Relaxed structures from a DFT study of the reaction Sb (adatom) + Si (top layer) → Sb (top layer) + Si (adatom) (incorporation of an adatom) on clean Si(001)-2×1, strained by −1.5% in its plane

They can include metastable forms and reference structures, such as a clean host or a free molecule. Learned potentials proposed many of the starting structures, and made any amorphous part.

A slab (H32SbSi112, net moment 1 μB), relaxed in r2SCAN+rVV10 with the first 64 atoms held:
145
Lattice="15.1441 0 0 0 15.1441 0 0 0 22.5" pbc="T T F"
H 1.893 0.771 6
H 5.679 0.771 6
H 9.465 0.771 6
H 13.251 0.771 6
H 1.893 3.015 6
H 5.679 3.015 6
H 9.465 3.015 6
H 13.251 3.015 6
H 1.893 4.557 6
H 5.679 4.557 6
H 9.465 4.557 6
H 13.251 4.557 6
H 1.893 6.801 6
H 5.679 6.801 6
H 9.465 6.801 6
H 13.251 6.801 6
H 1.893 8.343 6
H 5.679 8.343 6
H 9.465 8.343 6
H 13.251 8.343 6
H 1.893 10.587 6
H 5.679 10.587 6
H 9.465 10.587 6
H 13.251 10.587 6
H 1.893 12.129 6
H 5.679 12.129 6
H 9.465 12.129 6
H 13.251 12.129 6
H 1.893 14.373 6
H 5.679 14.373 6
H 9.465 14.373 6
H 13.251 14.373 6
Si 1.893 1.893 6.98
Si 5.679 1.893 6.98
Si 9.465 1.893 6.98
Si 13.251 1.893 6.98
Si 1.893 5.679 6.98
Si 5.679 5.679 6.98
Si 9.465 5.679 6.98
Si 13.251 5.679 6.98
Si 1.893 9.465 6.98
Si 5.679 9.465 6.98
Si 9.465 9.465 6.98
Si 13.251 9.465 6.98
Si 1.893 13.251 6.98
Si 5.679 13.251 6.98
Si 9.465 13.251 6.98
Si 13.251 13.251 6.98
Si 0 1.893 8.354
Si 3.786 1.893 8.354
Si 7.572 1.893 8.354
Si 11.358 1.893 8.354
Si 0 5.679 8.354
Si 3.786 5.679 8.354
Si 7.572 5.679 8.354
Si 11.358 5.679 8.354
Si 0 9.465 8.354
Si 3.786 9.465 8.354
Si 7.572 9.465 8.354
Si 11.358 9.465 8.354
Si 0 13.251 8.354
Si 3.786 13.251 8.354
Si 7.572 13.251 8.354
Si 11.358 13.251 8.354
Si 3.841 0.002 9.734
Si 7.54 0.004 9.737
Si 11.416 -0.001 9.723
Si 15.134 0.002 9.735
Si 3.8 3.785 9.72
Si 7.527 3.776 9.706
Si 11.376 3.784 9.72
Si 15.083 3.788 9.732
Si 3.829 7.571 9.726
Si 7.57 7.581 9.708
Si 11.42 7.574 9.722
Si 15.12 7.571 9.73
Si 3.803 11.357 9.727
Si 7.507 11.359 9.727
Si 11.378 11.359 9.723
Si 15.096 11.353 9.739
Si 1.924 0.012 11.033
Si 9.487 0.002 11.002
Si 1.873 3.769 11.018
Si 9.44 3.782 10.998
Si 1.908 7.56 11.031
Si 9.493 7.574 11.002
Si 1.884 11.342 11.032
Si 9.439 11.361 10.998
Si 5.672 3.75 11.144
Si 5.717 7.605 11.143
Si 5.689 0.017 11.217
Si 13.213 3.779 11.188
Si 13.269 7.573 11.195
Si 5.645 11.37 11.197
Si 13.222 11.36 11.192
Si 13.273 15.141 11.188
Si 9.457 1.894 12.35
Si 9.447 5.676 12.339
Si 9.463 9.47 12.345
Si 9.461 13.252 12.345
Si 1.906 1.901 12.395
Si 1.748 5.658 12.358
Si 1.876 9.441 12.388
Si 1.894 13.248 12.36
Si 5.754 5.678 12.467
Si 5.647 1.917 12.649
Si 13.244 1.885 12.604
Si 13.215 5.672 12.599
Si 5.69 9.467 12.607
Si 13.241 9.472 12.61
Si 5.667 13.259 12.627
Si 13.25 13.253 12.613
Si 3.745 5.684 13.633
Si 11.257 1.781 13.889
Si 0.074 2.015 13.889
Si 7.657 2.015 13.889
Si 0.017 5.554 13.913
Si 7.644 5.567 13.876
Si 11.235 5.786 13.878
Si 3.714 9.419 13.915
Si 11.254 9.351 13.89
Si 0.08 9.553 13.89
Si 7.67 9.591 13.887
Si 7.666 13.145 13.888
Si 0.095 13.155 13.892
Si 3.682 13.391 13.916
Si 11.258 13.363 13.888
Si 3.659 1.893 13.968
Si 0.975 0.022 14.633
Si 8.553 0.01 14.628
Si 10.351 3.782 14.626
Si 8.537 7.573 14.614
Si 10.365 11.358 14.63
Si 2.75 11.404 14.666
Si 2.786 3.863 14.966
Si 2.912 7.488 14.999
Si 0.566 7.553 14.976
Si 3.183 0.039 15.389
Si 10.768 0 15.384
Si 0.455 3.782 15.421
Si 8.128 3.795 15.387
Si 10.75 7.564 15.379
Si 0.537 11.358 15.37
Si 8.149 11.367 15.392
Sb 4.256 5.632 16.206

A slab (H32SbSi112, net moment 1 μB), relaxed in r2SCAN+rVV10 with the first 64 atoms held:
145
Lattice="15.1441 0 0 0 15.1441 0 0 0 22.5" pbc="T T F"
H 1.893 0.771 6
H 5.679 0.771 6
H 9.465 0.771 6
H 13.251 0.771 6
H 1.893 3.015 6
H 5.679 3.015 6
H 9.465 3.015 6
H 13.251 3.015 6
H 1.893 4.557 6
H 5.679 4.557 6
H 9.465 4.557 6
H 13.251 4.557 6
H 1.893 6.801 6
H 5.679 6.801 6
H 9.465 6.801 6
H 13.251 6.801 6
H 1.893 8.343 6
H 5.679 8.343 6
H 9.465 8.343 6
H 13.251 8.343 6
H 1.893 10.587 6
H 5.679 10.587 6
H 9.465 10.587 6
H 13.251 10.587 6
H 1.893 12.129 6
H 5.679 12.129 6
H 9.465 12.129 6
H 13.251 12.129 6
H 1.893 14.373 6
H 5.679 14.373 6
H 9.465 14.373 6
H 13.251 14.373 6
Si 1.893 1.893 6.98
Si 5.679 1.893 6.98
Si 9.465 1.893 6.98
Si 13.251 1.893 6.98
Si 1.893 5.679 6.98
Si 5.679 5.679 6.98
Si 9.465 5.679 6.98
Si 13.251 5.679 6.98
Si 1.893 9.465 6.98
Si 5.679 9.465 6.98
Si 9.465 9.465 6.98
Si 13.251 9.465 6.98
Si 1.893 13.251 6.98
Si 5.679 13.251 6.98
Si 9.465 13.251 6.98
Si 13.251 13.251 6.98
Si 0 1.893 8.354
Si 3.786 1.893 8.354
Si 7.572 1.893 8.354
Si 11.358 1.893 8.354
Si 0 5.679 8.354
Si 3.786 5.679 8.354
Si 7.572 5.679 8.354
Si 11.358 5.679 8.354
Si 0 9.465 8.354
Si 3.786 9.465 8.354
Si 7.572 9.465 8.354
Si 11.358 9.465 8.354
Si 0 13.251 8.354
Si 3.786 13.251 8.354
Si 7.572 13.251 8.354
Si 11.358 13.251 8.354
Si 3.859 0.007 9.738
Si 7.553 0.006 9.738
Si 3.796 3.776 9.715
Si 7.507 3.777 9.713
Si 11.394 3.771 9.71
Si 15.09 3.78 9.717
Si 3.844 7.58 9.717
Si 7.555 7.583 9.721
Si 11.426 7.584 9.717
Si 15.132 7.579 9.721
Si 3.803 11.361 9.725
Si 7.524 11.352 9.74
Si 11.37 11.353 9.735
Si 15.071 11.352 9.734
Si 15.125 15.14 9.723
Si 11.391 0.01 9.75
Si 9.449 3.732 10.956
Si 1.868 3.785 11.002
Si 1.922 7.573 11.002
Si 9.499 7.624 10.986
Si 9.45 11.333 11.044
Si 1.862 11.36 11.001
Si 1.92 15.141 11
Si 9.459 0.036 11.065
Si 5.722 0.027 11.226
Si 5.642 3.76 11.166
Si 13.24 3.765 11.178
Si 5.697 7.6 11.175
Si 13.285 7.588 11.181
Si 13.208 11.334 11.216
Si 5.65 11.374 11.192
Si 13.277 15.124 11.187
Si 9.507 5.663 12.17
Si 1.901 1.89 12.343
Si 1.902 5.679 12.347
Si 1.883 9.467 12.345
Si 9.451 13.25 12.349
Si 9.447 9.448 12.445
Si 1.889 13.251 12.351
Si 9.449 1.944 12.453
Si 5.631 5.667 12.518
Si 13.269 1.866 12.599
Si 13.306 5.683 12.551
Si 5.67 9.491 12.618
Si 13.245 13.234 12.62
Si 5.678 13.265 12.622
Si 5.711 1.928 12.675
Si 13.226 9.439 12.664
Si 7.691 5.676 13.581
Si 11.274 5.626 13.682
Si 11.294 1.749 13.884
Si 3.689 1.787 13.892
Si 0.105 2 13.883
Si 0.106 5.562 13.886
Si 3.703 5.794 13.885
Si 3.68 9.36 13.884
Si 0.096 9.57 13.898
Si 7.636 9.615 13.934
Si 0.092 13.132 13.896
Si 7.671 13.183 13.897
Si 11.241 13.305 13.881
Si 3.685 13.369 13.896
Si 11.251 9.337 14.034
Si 7.664 2.08 14.084
Si 2.796 3.794 14.626
Si 0.999 7.565 14.63
Si 2.791 11.363 14.635
Si 0.989 15.138 14.632
Si 8.598 0.032 14.67
Si 10.3 11.339 14.69
Si 10.8 3.755 14.926
Si 8.136 7.531 14.857
Si 10.461 7.331 15.035
Si 8.483 4.119 15.139
Si 3.202 0.005 15.392
Si 0.581 3.782 15.386
Si 3.218 7.575 15.384
Si 0.577 11.353 15.395
Si 8.091 11.407 15.421
Si 10.81 15.105 15.354
Sb 8.866 6.199 16.997

A slab (H32SbSi112, net moment 1 μB), relaxed in r2SCAN+rVV10 with the first 64 atoms held:
145
Lattice="15.1441 0 0 0 15.1441 0 0 0 22.5" pbc="T T F"
H 1.893 0.771 6
H 5.679 0.771 6
H 9.465 0.771 6
H 13.251 0.771 6
H 1.893 3.015 6
H 5.679 3.015 6
H 9.465 3.015 6
H 13.251 3.015 6
H 1.893 4.557 6
H 5.679 4.557 6
H 9.465 4.557 6
H 13.251 4.557 6
H 1.893 6.801 6
H 5.679 6.801 6
H 9.465 6.801 6
H 13.251 6.801 6
H 1.893 8.343 6
H 5.679 8.343 6
H 9.465 8.343 6
H 13.251 8.343 6
H 1.893 10.587 6
H 5.679 10.587 6
H 9.465 10.587 6
H 13.251 10.587 6
H 1.893 12.129 6
H 5.679 12.129 6
H 9.465 12.129 6
H 13.251 12.129 6
H 1.893 14.373 6
H 5.679 14.373 6
H 9.465 14.373 6
H 13.251 14.373 6
Si 1.893 1.893 6.98
Si 5.679 1.893 6.98
Si 9.465 1.893 6.98
Si 13.251 1.893 6.98
Si 1.893 5.679 6.98
Si 5.679 5.679 6.98
Si 9.465 5.679 6.98
Si 13.251 5.679 6.98
Si 1.893 9.465 6.98
Si 5.679 9.465 6.98
Si 9.465 9.465 6.98
Si 13.251 9.465 6.98
Si 1.893 13.251 6.98
Si 5.679 13.251 6.98
Si 9.465 13.251 6.98
Si 13.251 13.251 6.98
Si 0 1.893 8.354
Si 3.786 1.893 8.354
Si 7.572 1.893 8.354
Si 11.358 1.893 8.354
Si 0 5.679 8.354
Si 3.786 5.679 8.354
Si 7.572 5.679 8.354
Si 11.358 5.679 8.354
Si 0 9.465 8.354
Si 3.786 9.465 8.354
Si 7.572 9.465 8.354
Si 11.358 9.465 8.354
Si 0 13.251 8.354
Si 3.786 13.251 8.354
Si 7.572 13.251 8.354
Si 11.358 13.251 8.354
Si 3.839 0.006 9.718
Si 3.824 3.792 9.735
Si 7.522 3.789 9.738
Si 11.373 3.787 9.731
Si 15.095 3.78 9.719
Si 3.844 7.566 9.72
Si 7.538 7.564 9.716
Si 11.405 7.57 9.726
Si 15.132 7.566 9.716
Si 3.796 11.363 9.714
Si 7.507 11.364 9.722
Si 11.383 11.364 9.717
Si 15.097 11.37 9.707
Si 7.574 15.139 9.746
Si 11.41 15.14 9.744
Si 15.105 15.137 9.743
Si 1.912 -0.001 11
Si 1.878 3.785 10.999
Si 9.445 3.79 11.035
Si 9.465 7.546 10.996
Si 1.92 7.57 11.001
Si 1.865 11.363 11
Si 9.445 11.392 10.986
Si 9.506 15.112 11.069
Si 5.697 0.029 11.174
Si 5.672 3.815 11.222
Si 13.235 3.751 11.175
Si 5.696 7.564 11.186
Si 13.281 7.553 11.166
Si 5.634 11.381 11.17
Si 13.247 11.398 11.154
Si 13.253 15.108 11.236
Si 1.893 1.893 12.343
Si 1.913 5.677 12.347
Si 1.892 9.467 12.34
Si 9.402 9.472 12.256
Si 9.464 1.892 12.383
Si 9.449 5.693 12.39
Si 9.473 13.204 12.436
Si 1.874 13.253 12.351
Si 13.321 9.491 12.499
Si 5.682 1.909 12.619
Si 13.246 1.876 12.629
Si 13.305 5.644 12.572
Si 5.644 9.476 12.553
Si 5.64 13.286 12.573
Si 5.72 5.71 12.671
Si 13.194 13.208 12.691
Si 11.292 9.463 13.612
Si 11.326 5.597 13.84
Si 7.622 9.655 13.773
Si 11.268 1.706 13.932
Si 3.687 1.792 13.887
Si 0.101 1.995 13.888
Si 7.66 2.034 13.919
Si 0.118 5.547 13.888
Si 3.701 5.808 13.904
Si 3.688 9.366 13.874
Si 0.095 9.581 13.877
Si 0.082 13.123 13.902
Si 7.596 13.19 13.861
Si 3.677 13.383 13.884
Si 7.726 5.67 13.991
Si 11.203 13.156 14.054
Si 8.518 0.01 14.642
Si 2.803 3.799 14.633
Si 0.978 7.57 14.612
Si 2.802 11.371 14.621
Si 0.984 15.13 14.632
Si 10.334 3.679 14.687
Si 10.774 7.609 14.851
Si 8.388 7.778 14.911
Si 10.31 11.1 14.993
Si 7.947 11.373 15.332
Si 3.199 0.012 15.388
Si 0.587 3.773 15.395
Si 8.132 3.813 15.427
Si 3.189 7.595 15.383
Si 0.589 11.347 15.393
Si 10.725 15.065 15.391
Sb 9.857 8.982 16.839

A slab (H32SbSi112, net moment 1 μB), relaxed in r2SCAN+rVV10 with the first 64 atoms held:
145
Lattice="15.1441 0 0 0 15.1441 0 0 0 22.5" pbc="T T F"
H 1.893 0.771 6
H 5.679 0.771 6
H 9.465 0.771 6
H 13.251 0.771 6
H 1.893 3.015 6
H 5.679 3.015 6
H 9.465 3.015 6
H 13.251 3.015 6
H 1.893 4.557 6
H 5.679 4.557 6
H 9.465 4.557 6
H 13.251 4.557 6
H 1.893 6.801 6
H 5.679 6.801 6
H 9.465 6.801 6
H 13.251 6.801 6
H 1.893 8.343 6
H 5.679 8.343 6
H 9.465 8.343 6
H 13.251 8.343 6
H 1.893 10.587 6
H 5.679 10.587 6
H 9.465 10.587 6
H 13.251 10.587 6
H 1.893 12.129 6
H 5.679 12.129 6
H 9.465 12.129 6
H 13.251 12.129 6
H 1.893 14.373 6
H 5.679 14.373 6
H 9.465 14.373 6
H 13.251 14.373 6
Si 1.893 1.893 6.98
Si 5.679 1.893 6.98
Si 9.465 1.893 6.98
Si 13.251 1.893 6.98
Si 1.893 5.679 6.98
Si 5.679 5.679 6.98
Si 9.465 5.679 6.98
Si 13.251 5.679 6.98
Si 1.893 9.465 6.98
Si 5.679 9.465 6.98
Si 9.465 9.465 6.98
Si 13.251 9.465 6.98
Si 1.893 13.251 6.98
Si 5.679 13.251 6.98
Si 9.465 13.251 6.98
Si 13.251 13.251 6.98
Si 0 1.893 8.354
Si 3.786 1.893 8.354
Si 7.572 1.893 8.354
Si 11.358 1.893 8.354
Si 0 5.679 8.354
Si 3.786 5.679 8.354
Si 7.572 5.679 8.354
Si 11.358 5.679 8.354
Si 0 9.465 8.354
Si 3.786 9.465 8.354
Si 7.572 9.465 8.354
Si 11.358 9.465 8.354
Si 0 13.251 8.354
Si 3.786 13.251 8.354
Si 7.572 13.251 8.354
Si 11.358 13.251 8.354
Si 3.806 0 9.732
Si 7.507 0 9.728
Si 11.372 0 9.728
Si 15.084 0 9.724
Si 3.854 3.79 9.74
Si 7.538 3.79 9.74
Si 11.396 3.781 9.715
Si 15.141 3.78 9.712
Si 3.825 7.572 9.725
Si 7.506 7.572 9.729
Si 11.374 7.572 9.714
Si 15.095 7.572 9.713
Si 3.853 11.354 9.741
Si 7.538 11.354 9.741
Si 11.395 11.363 9.715
Si 15.141 11.364 9.713
Si 1.865 -0.001 11.007
Si 9.434 0 11.007
Si 1.921 3.788 11.014
Si 9.475 3.79 11.015
Si 1.885 7.572 10.982
Si 9.438 7.573 10.994
Si 1.921 11.356 11.016
Si 9.476 11.352 11.018
Si 13.275 3.743 11.129
Si 13.275 11.402 11.129
Si 5.654 -0.001 11.209
Si 13.225 0 11.186
Si 5.702 3.814 11.246
Si 5.661 7.571 11.225
Si 13.232 7.572 11.156
Si 5.701 11.329 11.246
Si 1.938 5.696 12.332
Si 9.49 5.694 12.344
Si 1.936 9.447 12.334
Si 9.492 9.449 12.349
Si 1.896 1.892 12.357
Si 9.467 1.892 12.357
Si 1.896 13.252 12.359
Si 9.467 13.252 12.356
Si 13.236 5.628 12.5
Si 13.235 9.518 12.499
Si 5.686 1.896 12.637
Si 13.258 1.89 12.6
Si 5.686 13.247 12.637
Si 13.258 13.256 12.6
Si 5.661 5.72 12.703
Si 5.66 9.421 12.704
Si 0.058 5.69 13.746
Si 0.057 9.46 13.748
Si 11.297 5.578 13.8
Si 11.301 9.57 13.806
Si 0.093 1.772 13.894
Si 7.682 1.779 13.918
Si 3.687 1.999 13.906
Si 11.278 2.004 13.884
Si 7.728 5.769 13.933
Si 7.727 9.369 13.935
Si 3.689 13.144 13.909
Si 11.278 13.144 13.883
Si 0.091 13.376 13.896
Si 7.682 13.361 13.916
Si 3.613 5.658 13.968
Si 3.612 9.483 13.967
Si 2.786 -0.001 14.643
Si 10.39 0.002 14.637
Si 1.003 3.761 14.633
Si 8.639 3.762 14.641
Si 1.002 11.388 14.633
Si 8.638 11.378 14.64
Si 11.178 7.573 14.997
Si 0.346 7.575 15.083
Si 2.848 7.57 15.154
Si 8.656 7.568 15.185
Si 10.86 3.818 15.346
Si 10.858 11.332 15.348
Si 0.568 0.002 15.4
Si 3.201 3.794 15.383
Si 3.201 11.348 15.383
Si 8.178 15.141 15.406
Sb 13.3 7.466 16.732

A slab (H32SbSi112, net moment 1 μB), relaxed in r2SCAN+rVV10 with the first 64 atoms held:
145
Lattice="15.1441 0 0 0 15.1441 0 0 0 22.5" pbc="T T F"
H 1.893 0.771 6
H 5.679 0.771 6
H 9.465 0.771 6
H 13.251 0.771 6
H 1.893 3.015 6
H 5.679 3.015 6
H 9.465 3.015 6
H 13.251 3.015 6
H 1.893 4.557 6
H 5.679 4.557 6
H 9.465 4.557 6
H 13.251 4.557 6
H 1.893 6.801 6
H 5.679 6.801 6
H 9.465 6.801 6
H 13.251 6.801 6
H 1.893 8.343 6
H 5.679 8.343 6
H 9.465 8.343 6
H 13.251 8.343 6
H 1.893 10.587 6
H 5.679 10.587 6
H 9.465 10.587 6
H 13.251 10.587 6
H 1.893 12.129 6
H 5.679 12.129 6
H 9.465 12.129 6
H 13.251 12.129 6
H 1.893 14.373 6
H 5.679 14.373 6
H 9.465 14.373 6
H 13.251 14.373 6
Si 1.893 1.893 6.98
Si 5.679 1.893 6.98
Si 9.465 1.893 6.98
Si 13.251 1.893 6.98
Si 1.893 5.679 6.98
Si 5.679 5.679 6.98
Si 9.465 5.679 6.98
Si 13.251 5.679 6.98
Si 1.893 9.465 6.98
Si 5.679 9.465 6.98
Si 9.465 9.465 6.98
Si 13.251 9.465 6.98
Si 1.893 13.251 6.98
Si 5.679 13.251 6.98
Si 9.465 13.251 6.98
Si 13.251 13.251 6.98
Si 0 1.893 8.354
Si 3.786 1.893 8.354
Si 7.572 1.893 8.354
Si 11.358 1.893 8.354
Si 0 5.679 8.354
Si 3.786 5.679 8.354
Si 7.572 5.679 8.354
Si 11.358 5.679 8.354
Si 0 9.465 8.354
Si 3.786 9.465 8.354
Si 7.572 9.465 8.354
Si 11.358 9.465 8.354
Si 0 13.251 8.354
Si 3.786 13.251 8.354
Si 7.572 13.251 8.354
Si 11.358 13.251 8.354
Si 3.789 0.006 9.712
Si 7.535 0.005 9.715
Si 3.845 3.786 9.724
Si 7.557 3.786 9.727
Si 11.423 3.786 9.728
Si 15.125 3.786 9.733
Si 3.79 7.566 9.712
Si 7.535 7.567 9.715
Si 11.393 7.576 9.74
Si 15.078 7.575 9.741
Si 3.832 11.358 9.714
Si 7.553 11.358 9.714
Si 11.424 11.358 9.729
Si 15.104 11.358 9.725
Si 11.393 15.139 9.741
Si 15.078 15.14 9.741
Si 1.921 3.785 11.009
Si 9.496 3.787 11.007
Si 1.866 7.574 11.014
Si 9.456 7.574 11.015
Si 1.899 11.358 10.984
Si 9.49 11.359 10.991
Si 1.866 15.14 11.016
Si 9.455 15.139 11.018
Si 5.655 0.045 11.128
Si 5.655 7.531 11.13
Si 5.704 3.788 11.186
Si 13.276 3.786 11.209
Si 13.229 7.6 11.246
Si 5.695 11.36 11.156
Si 13.268 11.358 11.225
Si 13.228 15.115 11.246
Si 1.845 9.481 12.333
Si 9.437 9.48 12.34
Si 1.846 13.232 12.335
Si 9.432 13.234 12.348
Si 1.889 1.892 12.358
Si 9.462 1.894 12.354
Si 1.889 5.679 12.358
Si 9.461 5.677 12.359
Si 5.691 9.416 12.501
Si 5.69 13.306 12.499
Si 5.67 1.898 12.599
Si 13.245 1.889 12.637
Si 5.67 5.677 12.6
Si 13.244 5.682 12.637
Si 13.271 9.507 12.703
Si 13.269 13.208 12.704
Si 3.724 9.48 13.748
Si 3.725 13.248 13.748
Si 7.631 9.365 13.799
Si 7.625 13.358 13.807
Si 0.097 1.784 13.909
Si 7.652 1.789 13.88
Si 3.694 2.019 13.897
Si 11.248 2.005 13.915
Si 3.693 5.562 13.895
Si 11.249 5.564 13.918
Si 0.098 5.785 13.908
Si 7.649 5.79 13.886
Si 11.201 9.552 13.928
Si 11.2 13.159 13.932
Si 0.173 9.444 13.97
Si 0.171 13.268 13.97
Si 2.779 0.032 14.633
Si 10.289 0.023 14.638
Si 0.999 3.784 14.641
Si 8.54 3.79 14.638
Si 10.288 7.546 14.638
Si 2.783 7.55 14.635
Si 7.743 11.36 14.999
Si 3.43 11.365 15.083
Si 0.933 11.356 15.157
Si 10.266 11.354 15.169
Si 8.069 7.605 15.346
Si 8.07 15.122 15.346
Si 3.217 3.79 15.398
Si 10.752 3.784 15.406
Si 0.584 7.58 15.386
Si 0.582 15.133 15.386
Sb 5.62 11.207 16.729

A slab (H32SbSi112, net moment 1 μB), relaxed in r2SCAN+rVV10 with the first 64 atoms held:
145
Lattice="15.1441 0 0 0 15.1441 0 0 0 22.5" pbc="T T F"
H 1.893 0.771 6
H 5.679 0.771 6
H 9.465 0.771 6
H 13.251 0.771 6
H 1.893 3.015 6
H 5.679 3.015 6
H 9.465 3.015 6
H 13.251 3.015 6
H 1.893 4.557 6
H 5.679 4.557 6
H 9.465 4.557 6
H 13.251 4.557 6
H 1.893 6.801 6
H 5.679 6.801 6
H 9.465 6.801 6
H 13.251 6.801 6
H 1.893 8.343 6
H 5.679 8.343 6
H 9.465 8.343 6
H 13.251 8.343 6
H 1.893 10.587 6
H 5.679 10.587 6
H 9.465 10.587 6
H 13.251 10.587 6
H 1.893 12.129 6
H 5.679 12.129 6
H 9.465 12.129 6
H 13.251 12.129 6
H 1.893 14.373 6
H 5.679 14.373 6
H 9.465 14.373 6
H 13.251 14.373 6
Si 1.893 1.893 6.98
Si 5.679 1.893 6.98
Si 9.465 1.893 6.98
Si 13.251 1.893 6.98
Si 1.893 5.679 6.98
Si 5.679 5.679 6.98
Si 9.465 5.679 6.98
Si 13.251 5.679 6.98
Si 1.893 9.465 6.98
Si 5.679 9.465 6.98
Si 9.465 9.465 6.98
Si 13.251 9.465 6.98
Si 1.893 13.251 6.98
Si 5.679 13.251 6.98
Si 9.465 13.251 6.98
Si 13.251 13.251 6.98
Si 0 1.893 8.354
Si 3.786 1.893 8.354
Si 7.572 1.893 8.354
Si 11.358 1.893 8.354
Si 0 5.679 8.354
Si 3.786 5.679 8.354
Si 7.572 5.679 8.354
Si 11.358 5.679 8.354
Si 0 9.465 8.354
Si 3.786 9.465 8.354
Si 7.572 9.465 8.354
Si 11.358 9.465 8.354
Si 0 13.251 8.354
Si 3.786 13.251 8.354
Si 7.572 13.251 8.354
Si 11.358 13.251 8.354
Si 3.841 0.002 9.72
Si 3.807 3.785 9.726
Si 7.529 3.793 9.744
Si 11.372 3.788 9.733
Si 15.075 3.789 9.732
Si 3.842 7.569 9.72
Si 7.548 7.569 9.725
Si 11.41 7.572 9.719
Si 15.142 7.562 9.708
Si 3.801 11.36 9.721
Si 7.518 11.36 9.728
Si 11.37 11.359 9.723
Si 15.101 11.37 9.705
Si 7.567 15.139 9.736
Si 11.413 15.14 9.734
Si 15.112 15.142 9.735
Si 1.914 0 10.999
Si 1.866 3.784 11
Si 9.457 3.809 11.05
Si 1.919 7.571 11.005
Si 9.484 7.562 11.007
Si 1.867 11.358 11.002
Si 9.441 11.355 11.023
Si 9.499 15.119 11.041
Si 13.292 7.543 11.143
Si 13.246 11.399 11.143
Si 5.699 0.01 11.178
Si 5.654 3.786 11.196
Si 13.212 3.791 11.208
Si 5.692 7.558 11.183
Si 5.648 11.362 11.179
Si 13.262 15.136 11.217
Si 1.889 1.892 12.346
Si 1.889 5.676 12.346
Si 9.388 9.449 12.34
Si 1.865 9.466 12.349
Si 1.888 13.252 12.346
Si 9.474 1.888 12.361
Si 9.463 5.714 12.409
Si 9.521 13.217 12.406
Si 13.317 9.47 12.458
Si 5.678 1.889 12.613
Si 13.242 1.896 12.627
Si 5.674 5.673 12.621
Si 13.24 5.697 12.629
Si 5.62 9.462 12.576
Si 13.231 13.238 12.647
Si 5.647 13.263 12.587
Si 11.32 9.473 13.638
Si 7.599 9.459 13.828
Si 7.636 13.233 13.849
Si 3.686 1.786 13.888
Si 11.256 1.792 13.916
Si 0.095 2.003 13.891
Si 7.67 1.989 13.89
Si 0.093 5.563 13.887
Si 7.67 5.596 13.887
Si 3.682 5.799 13.893
Si 3.66 9.356 13.882
Si 0.053 9.576 13.883
Si 0.094 13.134 13.888
Si 3.679 13.372 13.893
Si 11.272 5.817 13.971
Si 11.263 13.25 13.993
Si 2.793 3.792 14.63
Si 0.959 7.578 14.623
Si 2.779 11.365 14.62
Si 0.985 15.14 14.632
Si 8.602 0.02 14.658
Si 10.334 3.796 14.675
Si 8.269 11.334 15.013
Si 10.637 11.241 15.124
Si 10.589 7.753 15.174
Si 8.116 3.786 15.346
Si 3.201 0.008 15.39
Si 0.578 3.785 15.39
Si 3.178 7.582 15.387
Si 0.56 11.35 15.38
Si 10.806 15.128 15.397
Sb 7.974 7.566 15.539
Si 11.965 9.481 15.97
